Relaxed structures from a DFT study of these cases:
- the reaction Hf* + F* + HBr(g) → HfBr* + HF(g) at a top Hf atom (originally bonded to 5 F and 1 O) on amorphous HfO2 with 6.7 F per nm²
- the reaction HfBr* + 3 F* → Hf vacancy + HfF3Br(g) at a top Hf atom (originally bonded to 5 F and 1 O) on amorphous HfO2 with 6.7 F per nm²
- the reaction Hf* + 4 F* → Hf vacancy + HfF4(g) at a top Hf atom (originally bonded to 5 F and 1 O) on amorphous HfO2 with 6.7 F per nm²
- the reaction Hf* + 4 F* + HBr(g) → Hf vacancy + HfF3Br(g) + HF(g) at a top Hf atom (originally bonded to 5 F and 1 O) on amorphous HfO2 with 6.7 F per nm²
- the reaction Hf* + F* + SiBr4(g) → HfBr* + SiFBr3(g) at a top Hf atom (originally bonded to 5 F and 1 O) on amorphous HfO2 with 6.7 F per nm²
- the reaction Hf* + 4 F* + SiBr4(g) → Hf vacancy + HfF3Br(g) + SiFBr3(g) at a top Hf atom (originally bonded to 5 F and 1 O) on amorphous HfO2 with 6.7 F per nm²
- a top Hf atom (originally bonded to 5 F and 1 O) carrying 1 Br (the surface has 1 F fewer) on amorphous HfO2 with 6.7 F per nm²

They can include metastable forms and reference structures, such as a clean host or a free molecule. Learned potentials proposed many of the starting structures, and made any amorphous part.

A slab (F4H6Hf27O55), relaxed in r2SCAN+rVV10 with the first 49 atoms held:
92
Lattice="11.0452 0 0 -0.3012 10.8186 0 0 0 32.5" pbc="T T F"
H 3.936 6.808 6
O 4.147 7.473 6.655
H 0.503 1.544 7.021
H 2.618 3.776 7.005
O 1.034 0.885 7.479
O 1.971 3.436 7.627
H 6.892 8.544 7.691
O 1.544 9.102 7.869
O 9.528 8.735 8.066
Hf 3.057 7.979 8.209
H 4.377 10.627 8.22
O 2.018 6.307 8.3
O 4.565 9.685 8.312
O 6.901 8.257 8.61
Hf -0.088 9.996 8.559
O 10.165 4.413 8.75
Hf 2.333 1.742 8.914
O 4.261 1.958 8.916
Hf 1.026 4.792 8.981
H 6.879 6.044 8.958
O 9.872 0.572 9.287
O 6.962 5.309 9.578
O 7.571 2.533 9.751
Hf 8.725 8.243 9.782
O 1.72 0.124 9.932
Hf 5.617 9.168 10.042
O 1.548 3.061 10.13
Hf 8.717 4.309 10.109
O 3.958 7.954 10.117
Hf 5.618 2.347 10.356
O 9.403 6.454 10.389
O 10.53 9.066 10.431
O 5.564 0.263 10.567
Hf 8.797 1.012 10.78
O 7.66 9.826 10.836
O 0.983 5.385 10.872
O 5.046 4.194 10.951
O 6.887 7.56 10.973
O 9.74 2.813 11.216
Hf 6.206 5.764 11.69
O 1.466 8.172 11.661
Hf 0.733 10.249 11.7
Hf -0.152 6.857 11.828
Hf 0.517 3.438 11.92
O 7.726 4.499 11.956
O 4.279 2.079 12.061
O 6.846 1.814 12.203
Hf 3.387 7.977 12.179
O 5.192 9.052 12.168
O 9.936 0.184 12.263
O 0.964 1.498 12.37
O 4.141 6.145 12.36
Hf 5.165 0.325 12.624
O 10.324 5.028 12.643
O 2.764 10.187 12.56
Hf 4.004 3.954 12.769
O 9.367 8.096 12.795
Hf 7.36 8.705 12.766
O 2.042 4.073 13.211
O 6.745 6.878 13.418
Hf 7.371 3.221 13.621
O 5.773 4.436 13.573
O 6.651 10.457 13.602
O 0.383 9.884 13.721
O 0.396 6.901 13.918
Hf 10.705 1.06 13.996
O 8.77 1.778 14.272
O 2.997 8.124 14.259
O -0.044 3.109 14.378
O 4.37 0.268 14.487
O 3.882 2.9 14.553
Hf 10.452 5.108 14.613
Hf 10.085 8.604 14.747
Hf 2.224 10.128 14.714
O 8.408 4.703 14.752
O 7.902 8.61 14.903
O 1.526 1.115 15.033
Hf 7.766 0.32 15.219
O 6.458 2.077 15.169
Hf 7.587 6.545 15.208
Hf 2.011 3.12 15.256
O 9.467 10.535 15.354
Hf 1.89 7.031 15.506
O 9.579 6.782 15.647
O 1.191 5.055 15.718
O 0.895 8.678 15.893
Hf 4.601 1.575 15.97
F 3.076 10.634 16.575
F 6.321 0.161 16.698
F 6.442 6.329 16.699
O 3.112 2.564 16.827
F 3.172 6.841 16.907
